Relaxed structures from a DFT study of Pt on Ir's site at the antiphase boundary on (110) in IrAl (Pm-3m)

They can include metastable forms and reference structures, such as a clean host or a free molecule. Learned potentials proposed many of the starting structures, and made any amorphous part.

A guest at one site (Al66Ir65Pt), relaxed in r2SCAN:
132
Lattice="0 8.4674 0 -8.9811 0 0 -1.4968 0.7234 23.4705" pbc="T T T"
Ir -8.978 1.728 0.926
Ir -5.985 1.728 0.926
Ir -2.991 1.728 0.926
Al -7.481 3.845 0.935
Al -4.488 3.845 0.935
Al -1.494 3.845 0.935
Ir -8.978 5.962 0.926
Ir -5.985 5.962 0.926
Ir -2.991 5.962 0.926
Al -7.481 8.078 0.935
Al -4.488 8.078 0.935
Al -1.494 8.078 0.935
Ir -8.979 3.838 3.033
Ir -5.985 3.838 3.033
Ir -2.991 3.838 3.032
Ir -8.979 8.071 3.034
Ir -5.985 8.071 3.034
Ir -2.991 8.072 3.033
Al -7.482 1.72 3.057
Al -4.488 1.72 3.056
Al -1.494 1.72 3.056
Al -7.482 5.954 3.057
Al -4.488 5.954 3.056
Al -1.495 5.954 3.056
Ir -8.98 1.709 5.141
Ir -5.985 1.709 5.141
Ir -2.992 1.71 5.139
Ir -8.98 5.944 5.141
Ir -5.985 5.943 5.141
Ir -2.992 5.944 5.139
Al -7.482 3.826 5.177
Al -4.487 3.826 5.176
Al -1.497 3.827 5.176
Al -7.482 8.059 5.179
Al -4.489 8.059 5.179
Al -1.495 8.059 5.179
Ir -8.983 3.807 7.236
Ir -5.983 3.807 7.236
Ir -2.992 3.809 7.238
Ir -8.979 8.039 7.244
Ir -5.986 8.039 7.244
Ir -2.992 8.04 7.239
Al -7.482 1.693 7.313
Al -4.485 1.694 7.314
Al -1.498 1.694 7.314
Al -7.482 5.929 7.312
Al -4.488 5.929 7.318
Al -1.495 5.928 7.318
Ir -8.984 1.589 9.354
Ir -5.981 1.589 9.354
Ir -2.992 1.584 9.364
Al -7.482 3.734 9.406
Al -4.484 3.735 9.447
Al -1.5 3.735 9.447
Ir -8.972 5.809 9.366
Ir -5.993 5.809 9.365
Ir -2.992 5.816 9.364
Al -7.482 7.977 9.447
Al -4.485 7.97 9.443
Al -1.498 7.97 9.443
Al -8.996 0.437 11.643
Al -5.962 0.437 11.643
Al -2.988 0.454 11.647
Pt -7.478 2.606 11.733
Ir -4.473 2.608 11.748
Ir -1.503 2.608 11.749
Al -9.005 4.707 11.66
Al -5.953 4.708 11.66
Al -2.988 4.688 11.651
Ir -7.479 6.844 11.74
Ir -4.475 6.843 11.744
Ir -1.502 6.843 11.743
Al -8.99 2.494 13.8
Al -5.968 2.494 13.801
Al -2.989 2.494 13.801
Al -8.977 6.732 13.786
Al -5.982 6.732 13.786
Al -2.988 6.728 13.794
Ir -7.479 4.614 13.85
Ir -4.487 4.615 13.863
Ir -1.49 4.615 13.863
Ir -7.479 8.861 13.85
Ir -4.486 8.85 13.86
Ir -1.491 8.85 13.86
Al -8.975 4.598 15.924
Al -5.983 4.598 15.924
Al -2.989 4.599 15.927
Al -8.975 8.831 15.922
Al -5.983 8.831 15.922
Al -2.988 8.83 15.925
Ir -7.479 2.481 15.956
Ir -4.484 2.48 15.967
Ir -1.493 2.48 15.967
Ir -7.479 6.715 15.959
Ir -4.486 6.714 15.961
Ir -1.49 6.714 15.961
Al -8.975 2.47 18.048
Al -5.983 2.47 18.048
Al -8.976 6.704 18.046
Al -5.982 6.704 18.046
Al -2.989 6.704 18.047
Al -2.989 2.47 18.051
Ir -7.479 4.586 18.067
Ir -4.486 4.587 18.069
Ir -1.492 4.586 18.069
Ir -7.479 8.822 18.067
Ir -4.486 8.82 18.069
Ir -1.491 8.82 18.069
Ir -7.48 2.463 20.177
Ir -4.487 2.463 20.177
Ir -1.492 2.463 20.177
Al -8.977 4.58 20.168
Al -5.983 4.58 20.168
Al -2.989 4.58 20.168
Ir -7.48 6.697 20.175
Ir -4.486 6.696 20.176
Ir -1.492 6.696 20.176
Al -8.977 8.814 20.168
Al -5.983 8.814 20.168
Al -2.989 8.813 20.168
Al -8.978 2.457 22.287
Al -5.984 2.457 22.287
Al -2.99 2.457 22.287
Ir -7.481 4.575 22.286
Ir -4.487 4.574 22.286
Ir -1.493 4.574 22.286
Al -8.977 6.691 22.287
Al -5.984 6.691 22.287
Al -2.99 6.691 22.287
Ir -7.481 8.808 22.286
Ir -4.487 8.808 22.286
Ir -1.493 8.808 22.286

A guest at one site (Al66Ir65Pt), relaxed in r2SCAN:
132
Lattice="0 8.4674 0 -8.9811 0 0 -1.4968 0.7234 23.4705" pbc="T T T"
Ir -8.978 1.729 0.926
Ir -5.984 1.73 0.926
Ir -2.991 1.729 0.926
Al -7.481 3.845 0.936
Al -4.488 3.845 0.936
Al -1.494 3.845 0.936
Ir -8.978 5.963 0.927
Ir -5.984 5.962 0.927
Ir -2.991 5.963 0.927
Al -7.481 8.079 0.937
Al -4.488 8.079 0.937
Al -1.494 8.079 0.936
Ir -8.979 3.84 3.033
Ir -5.985 3.84 3.034
Ir -2.991 3.84 3.033
Ir -8.978 8.074 3.033
Ir -5.985 8.074 3.033
Ir -2.991 8.074 3.033
Al -7.482 1.722 3.057
Al -4.488 1.722 3.056
Al -1.494 1.722 3.056
Al -7.482 5.956 3.058
Al -4.488 5.956 3.057
Al -1.494 5.956 3.057
Ir -8.979 1.713 5.139
Ir -5.985 1.713 5.14
Ir -2.991 1.713 5.139
Ir -8.979 5.947 5.14
Ir -5.985 5.947 5.141
Ir -2.991 5.947 5.14
Al -7.482 3.83 5.178
Al -4.488 3.83 5.179
Al -1.495 3.83 5.178
Al -7.482 8.062 5.178
Al -4.488 8.063 5.178
Al -1.494 8.063 5.178
Ir -8.979 3.811 7.239
Ir -5.985 3.811 7.239
Ir -2.991 3.812 7.24
Ir -8.979 8.045 7.239
Ir -5.985 8.045 7.239
Ir -2.991 8.044 7.237
Al -7.482 1.699 7.308
Al -4.486 1.699 7.312
Al -1.496 1.699 7.312
Al -7.482 5.933 7.313
Al -4.488 5.932 7.317
Al -1.494 5.932 7.317
Ir -8.977 1.588 9.353
Ir -5.987 1.588 9.352
Ir -2.991 1.587 9.357
Al -7.482 3.738 9.438
Al -4.488 3.739 9.446
Al -1.495 3.739 9.445
Ir -8.976 5.818 9.36
Ir -5.988 5.817 9.361
Ir -2.992 5.819 9.364
Al -7.482 7.971 9.443
Al -4.484 7.971 9.437
Al -1.499 7.971 9.437
Al -8.998 0.45 11.617
Al -5.96 0.45 11.616
Al -2.989 0.454 11.643
Al -8.982 4.689 11.649
Al -5.977 4.689 11.65
Al -2.989 4.685 11.647
Ir -7.479 2.61 11.74
Ir -4.486 2.603 11.744
Ir -1.492 2.603 11.743
Ir -4.485 6.847 11.744
Ir -1.492 6.847 11.744
Ir -7.479 6.849 11.756
Al -8.995 2.518 13.782
Al -5.965 2.518 13.783
Al -2.989 2.489 13.786
Al -8.992 6.703 13.787
Al -5.967 6.703 13.787
Al -2.989 6.729 13.785
Ir -7.479 4.612 13.864
Ir -4.478 4.614 13.863
Ir -1.5 4.614 13.863
Ir -4.493 8.848 13.866
Ir -1.484 8.848 13.866
Pt -7.479 8.853 13.856
Al -8.979 4.594 15.926
Al -5.98 4.594 15.926
Al -2.989 4.594 15.929
Al -8.991 8.826 15.947
Al -5.967 8.826 15.947
Al -2.989 8.829 15.926
Ir -7.479 2.47 15.954
Ir -4.487 2.475 15.961
Ir -1.49 2.475 15.961
Ir -7.479 6.714 15.957
Ir -4.487 6.713 15.961
Ir -1.491 6.713 15.961
Al -8.977 2.468 18.049
Al -5.982 2.468 18.049
Al -2.989 2.469 18.05
Al -8.977 6.7 18.05
Ir -7.48 4.581 18.069
Ir -4.487 4.584 18.068
Ir -1.491 4.584 18.068
Al -5.982 6.7 18.05
Al -2.989 6.7 18.05
Ir -7.479 8.817 18.066
Ir -4.483 8.817 18.075
Ir -1.495 8.817 18.075
Ir -7.48 2.459 20.176
Ir -4.486 2.461 20.177
Ir -1.493 2.461 20.177
Al -8.977 4.578 20.17
Al -5.983 4.578 20.17
Al -2.989 4.578 20.17
Ir -7.48 6.696 20.175
Ir -4.487 6.694 20.177
Ir -1.492 6.694 20.177
Al -8.977 8.812 20.172
Al -5.983 8.812 20.172
Al -2.99 8.812 20.175
Al -8.977 2.457 22.288
Al -5.984 2.457 22.288
Al -2.99 2.457 22.289
Ir -7.481 4.574 22.286
Ir -4.487 4.573 22.287
Ir -1.493 4.573 22.287
Al -8.977 6.69 22.289
Al -5.984 6.69 22.289
Al -2.99 6.69 22.289
Ir -7.481 8.807 22.288
Ir -4.487 8.807 22.288
Ir -1.493 8.807 22.288

A guest at one site (Al66Ir65Pt), relaxed in r2SCAN:
132
Lattice="0 8.4674 0 -8.9811 0 0 -1.4968 0.7234 23.4705" pbc="T T T"
Ir -8.978 1.73 0.928
Ir -5.984 1.729 0.93
Ir -2.991 1.73 0.928
Al -7.481 3.846 0.937
Al -4.488 3.846 0.937
Al -1.494 3.846 0.937
Ir -8.978 5.963 0.927
Ir -5.984 5.964 0.926
Ir -2.991 5.963 0.927
Al -7.481 8.08 0.938
Al -4.488 8.08 0.938
Al -1.494 8.079 0.938
Ir -8.978 3.842 3.034
Ir -5.985 3.842 3.034
Ir -2.991 3.842 3.034
Ir -8.978 8.075 3.034
Ir -5.985 8.075 3.035
Ir -2.991 8.076 3.034
Al -7.481 1.724 3.059
Al -4.488 1.724 3.059
Al -1.494 1.724 3.058
Al -7.482 5.958 3.058
Al -4.488 5.958 3.058
Al -1.494 5.958 3.058
Ir -8.979 1.716 5.141
Ir -5.985 1.716 5.141
Ir -2.991 1.716 5.14
Ir -8.979 5.95 5.141
Ir -5.985 5.949 5.141
Ir -2.991 5.95 5.14
Al -7.482 3.832 5.179
Al -4.488 3.832 5.179
Al -1.494 3.832 5.179
Al -7.482 8.066 5.18
Al -4.488 8.065 5.18
Al -1.495 8.066 5.18
Ir -8.979 3.814 7.24
Ir -5.985 3.814 7.24
Ir -2.991 3.814 7.239
Ir -8.979 8.048 7.24
Ir -5.985 8.048 7.24
Ir -2.991 8.048 7.239
Al -7.482 1.702 7.315
Al -4.488 1.702 7.315
Al -1.494 1.702 7.315
Al -7.482 5.936 7.313
Al -4.488 5.936 7.315
Al -1.494 5.936 7.316
Ir -8.979 1.586 9.36
Ir -5.985 1.586 9.36
Ir -2.991 1.584 9.36
Al -7.482 3.74 9.445
Al -4.487 3.743 9.441
Al -1.496 3.743 9.44
Ir -8.976 5.821 9.359
Ir -5.987 5.82 9.359
Ir -2.992 5.823 9.36
Al -7.482 7.975 9.442
Al -4.488 7.973 9.445
Al -1.494 7.973 9.445
Al -2.989 0.447 11.646
Al -8.98 0.453 11.646
Al -5.979 0.452 11.646
Al -8.979 4.685 11.644
Al -5.98 4.685 11.644
Al -2.989 4.69 11.645
Ir -7.479 2.609 11.745
Ir -4.478 2.609 11.729
Ir -1.501 2.609 11.729
Ir -7.48 6.845 11.736
Ir -4.488 6.84 11.743
Ir -1.49 6.841 11.743
Al -8.996 2.49 13.756
Al -5.963 2.49 13.757
Al -2.989 2.49 13.779
Al -8.978 6.725 13.781
Al -5.982 6.725 13.781
Al -2.989 6.723 13.781
Ir -7.479 4.612 13.866
Ir -4.487 4.607 13.863
Ir -1.49 4.607 13.863
Ir -7.479 8.848 13.868
Ir -4.486 8.849 13.864
Ir -1.492 8.849 13.864
Al -8.993 4.615 15.922
Al -5.966 4.615 15.922
Al -2.989 4.589 15.923
Al -8.992 8.804 15.923
Al -5.968 8.804 15.923
Al -2.989 8.829 15.923
Pt -7.479 2.473 15.954
Ir -4.492 2.475 15.964
Ir -1.486 2.475 15.963
Ir -7.48 6.708 15.964
Ir -4.479 6.708 15.962
Ir -1.499 6.708 15.962
Al -2.989 2.466 18.05
Al -8.992 2.464 18.069
Al -5.968 2.464 18.069
Ir -7.48 4.576 18.061
Ir -4.487 4.578 18.068
Ir -1.491 4.578 18.068
Al -8.978 6.699 18.05
Al -5.982 6.699 18.05
Al -2.989 6.699 18.051
Ir -7.48 8.818 18.065
Ir -4.487 8.818 18.067
Ir -1.491 8.818 18.067
Ir -7.48 2.459 20.172
Ir -4.484 2.459 20.182
Ir -1.495 2.459 20.182
Al -8.977 4.577 20.172
Al -5.983 4.577 20.172
Al -2.99 4.578 20.172
Ir -7.48 6.691 20.179
Ir -4.487 6.693 20.174
Ir -1.492 6.693 20.174
Al -8.977 8.809 20.172
Al -5.983 8.809 20.172
Al -2.99 8.809 20.172
Al -8.977 2.456 22.291
Al -5.984 2.456 22.291
Al -2.99 2.456 22.294
Ir -7.481 4.57 22.288
Ir -4.487 4.574 22.288
Ir -1.493 4.574 22.288
Al -8.977 6.689 22.289
Al -5.984 6.689 22.289
Al -2.99 6.69 22.289
Ir -7.481 8.809 22.287
Ir -4.487 8.806 22.288
Ir -1.493 8.806 22.288

A guest at one site (Al66Ir65Pt), relaxed in r2SCAN:
132
Lattice="0 8.4674 0 -8.9811 0 0 -1.4968 0.7234 23.4705" pbc="T T T"
Ir -8.98 1.73 0.932
Ir -5.984 1.73 0.923
Ir -2.988 1.73 0.932
Al -7.481 3.848 0.94
Al -4.488 3.848 0.94
Al -1.494 3.847 0.938
Ir -8.978 5.964 0.926
Ir -5.984 5.962 0.94
Ir -2.991 5.964 0.926
Al -7.48 8.078 0.94
Al -4.488 8.078 0.94
Al -1.494 8.08 0.938
Ir -8.979 3.843 3.036
Ir -5.985 3.837 3.039
Ir -2.991 3.843 3.036
Ir -8.979 8.076 3.036
Ir -5.985 8.081 3.038
Ir -2.991 8.076 3.036
Al -7.482 1.725 3.061
Al -4.488 1.725 3.061
Al -1.494 1.725 3.063
Al -7.481 5.958 3.061
Al -4.488 5.958 3.061
Al -1.494 5.958 3.06
Ir -8.979 1.717 5.143
Ir -5.985 1.716 5.146
Ir -2.991 1.717 5.143
Ir -8.979 5.95 5.143
Ir -5.985 5.95 5.143
Ir -2.992 5.95 5.143
Al -7.482 3.832 5.183
Al -4.488 3.832 5.183
Al -1.495 3.833 5.182
Al -7.482 8.066 5.183
Al -4.488 8.066 5.183
Al -1.495 8.066 5.182
Ir -8.979 3.815 7.243
Ir -5.985 3.816 7.243
Ir -2.992 3.815 7.243
Ir -8.979 8.049 7.243
Ir -5.985 8.048 7.244
Ir -2.992 8.049 7.243
Al -7.482 1.703 7.318
Al -4.488 1.703 7.318
Al -1.495 1.703 7.318
Al -7.482 5.937 7.318
Al -4.488 5.937 7.318
Al -1.495 5.937 7.317
Ir -8.978 1.585 9.362
Ir -5.985 1.585 9.363
Ir -2.991 1.586 9.363
Al -7.482 3.741 9.447
Al -4.488 3.741 9.448
Al -1.495 3.741 9.448
Ir -8.979 5.82 9.363
Ir -5.986 5.82 9.363
Ir -2.991 5.82 9.363
Al -7.482 7.974 9.448
Al -4.488 7.975 9.448
Al -1.495 7.975 9.448
Al -2.989 0.45 11.65
Al -8.976 0.45 11.65
Al -5.982 0.45 11.65
Ir -7.479 2.606 11.734
Ir -4.485 2.606 11.736
Ir -1.492 2.606 11.736
Al -8.976 4.684 11.651
Al -5.982 4.684 11.651
Al -2.989 4.684 11.65
Ir -7.479 6.84 11.738
Ir -4.485 6.84 11.737
Ir -1.492 6.839 11.737
Al -8.977 2.489 13.78
Al -5.982 2.489 13.78
Al -2.989 2.488 13.779
Al -8.977 6.722 13.781
Al -5.982 6.722 13.781
Al -2.989 6.722 13.782
Ir -7.479 4.607 13.857
Ir -4.485 4.61 13.857
Ir -1.492 4.61 13.857
Ir -7.479 8.848 13.856
Ir -4.485 8.843 13.857
Ir -1.492 8.843 13.857
Al -8.976 4.593 15.916
Al -5.982 4.593 15.916
Al -2.989 4.593 15.918
Ir -7.479 6.71 15.949
Al -8.977 8.825 15.916
Al -5.982 8.825 15.916
Al -2.989 8.824 15.918
Ir -7.479 2.474 15.962
Ir -4.482 2.474 15.954
Ir -1.495 2.474 15.954
Ir -4.486 6.708 15.96
Ir -1.491 6.708 15.961
Al -8.99 2.466 18.024
Al -5.97 2.466 18.025
Al -2.989 2.465 18.043
Al -8.977 6.7 18.039
Al -5.983 6.7 18.039
Al -2.989 6.699 18.042
Ir -7.48 4.586 18.064
Ir -4.487 4.579 18.068
Ir -1.491 4.579 18.068
Ir -7.48 8.812 18.066
Ir -4.487 8.818 18.068
Ir -1.491 8.818 18.068
Pt -7.48 2.459 20.17
Ir -4.491 2.46 20.176
Ir -1.488 2.46 20.176
Al -8.989 4.594 20.166
Al -5.971 4.595 20.166
Al -2.99 4.573 20.167
Ir -7.48 6.693 20.175
Ir -4.482 6.693 20.176
Ir -1.497 6.693 20.176
Al -8.989 8.793 20.168
Al -5.972 8.793 20.168
Al -2.989 8.815 20.167
Al -8.989 2.455 22.305
Al -5.972 2.455 22.305
Al -2.99 2.457 22.287
Ir -7.481 4.575 22.286
Ir -4.488 4.571 22.286
Ir -1.491 4.571 22.286
Al -8.977 6.69 22.292
Al -5.985 6.69 22.292
Al -2.99 6.69 22.289
Ir -7.481 8.803 22.289
Ir -4.488 8.809 22.286
Ir -1.492 8.809 22.286

A guest at one site (Al66Ir65Pt), relaxed in r2SCAN:
132
Lattice="0 8.4674 0 -8.9811 0 0 -1.4968 0.7234 23.4705" pbc="T T T"
Ir -8.976 1.728 0.926
Ir -5.984 1.734 0.928
Ir -2.992 1.728 0.926
Al -7.481 3.847 0.941
Al -4.488 3.847 0.941
Al -1.494 3.847 0.937
Ir -8.977 5.966 0.926
Ir -5.984 5.959 0.931
Ir -2.992 5.966 0.926
Al -1.494 8.081 0.936
Al -7.493 8.08 0.953
Al -4.476 8.08 0.953
Ir -8.979 3.843 3.034
Ir -5.985 3.841 3.048
Ir -2.991 3.843 3.034
Ir -8.981 8.076 3.04
Ir -5.985 8.076 3.032
Ir -2.989 8.076 3.04
Al -7.481 1.726 3.062
Al -4.488 1.726 3.062
Al -1.494 1.726 3.06
Al -7.481 5.957 3.062
Al -4.488 5.957 3.062
Al -1.494 5.958 3.06
Ir -8.979 1.717 5.144
Ir -5.985 1.712 5.147
Ir -2.991 1.717 5.144
Ir -8.979 5.95 5.144
Ir -2.991 5.95 5.144
Ir -5.985 5.954 5.146
Al -7.482 3.832 5.184
Al -4.488 3.832 5.184
Al -1.495 3.833 5.183
Al -7.482 8.066 5.184
Al -4.488 8.066 5.184
Al -1.495 8.066 5.186
Ir -8.979 3.815 7.244
Ir -5.985 3.815 7.243
Ir -2.992 3.815 7.244
Ir -8.979 8.049 7.244
Ir -5.985 8.048 7.247
Ir -2.992 8.049 7.244
Al -7.482 1.703 7.319
Al -4.488 1.703 7.319
Al -1.495 1.703 7.319
Al -7.482 5.937 7.319
Al -4.488 5.937 7.319
Al -1.495 5.936 7.319
Ir -8.979 1.585 9.364
Ir -5.985 1.586 9.365
Ir -2.991 1.586 9.364
Al -7.482 3.741 9.449
Al -4.488 3.741 9.449
Al -1.495 3.741 9.449
Ir -8.979 5.819 9.364
Ir -5.986 5.818 9.364
Ir -2.991 5.819 9.364
Al -7.482 7.974 9.45
Al -4.488 7.975 9.45
Al -1.495 7.974 9.45
Al -8.976 0.449 11.652
Al -5.982 0.45 11.652
Al -2.988 0.45 11.652
Ir -7.479 2.606 11.737
Ir -4.485 2.605 11.738
Ir -1.492 2.605 11.737
Al -8.976 4.684 11.652
Al -5.982 4.683 11.653
Al -2.989 4.683 11.652
Ir -7.479 6.838 11.737
Ir -4.485 6.839 11.738
Ir -1.492 6.839 11.738
Al -8.976 2.488 13.783
Al -5.983 2.488 13.783
Al -2.989 2.488 13.783
Al -8.976 6.722 13.782
Al -5.983 6.722 13.783
Al -2.989 6.721 13.783
Ir -7.479 4.609 13.858
Ir -4.485 4.609 13.858
Ir -1.492 4.609 13.858
Ir -7.479 8.843 13.855
Ir -4.485 8.843 13.857
Ir -1.492 8.843 13.857
Al -8.976 4.592 15.918
Al -5.983 4.592 15.918
Al -2.989 4.592 15.919
Al -8.976 8.826 15.917
Al -5.982 8.826 15.917
Al -2.989 8.825 15.916
Ir -7.479 2.47 15.956
Ir -4.485 2.474 15.958
Ir -1.492 2.474 15.958
Ir -7.479 6.712 15.955
Ir -4.485 6.707 15.958
Ir -1.492 6.707 15.958
Al -8.976 2.468 18.039
Al -5.983 2.468 18.039
Al -2.989 2.466 18.041
Al -8.976 6.698 18.039
Al -5.983 6.698 18.039
Al -2.989 6.699 18.042
Ir -7.479 4.584 18.053
Ir -4.486 4.582 18.067
Ir -1.492 4.581 18.068
Ir -7.48 8.815 18.07
Ir -4.483 8.815 18.062
Ir -1.495 8.815 18.062
Al -8.988 8.812 20.148
Al -5.972 8.812 20.149
Ir -7.48 2.466 20.17
Ir -4.488 2.458 20.175
Ir -1.492 2.458 20.176
Al -8.976 4.578 20.16
Al -5.984 4.578 20.16
Al -2.99 4.578 20.164
Ir -7.48 6.69 20.173
Ir -4.488 6.696 20.176
Ir -1.491 6.696 20.175
Al -2.99 8.811 20.166
Al -8.988 2.473 22.285
Al -5.973 2.473 22.285
Al -2.99 2.452 22.286
Ir -7.481 4.574 22.286
Ir -4.482 4.574 22.286
Ir -1.498 4.574 22.286
Al -8.989 6.674 22.287
Al -5.973 6.674 22.287
Al -2.99 6.695 22.286
Pt -7.481 8.808 22.286
Ir -4.491 8.808 22.286
Ir -1.489 8.808 22.286
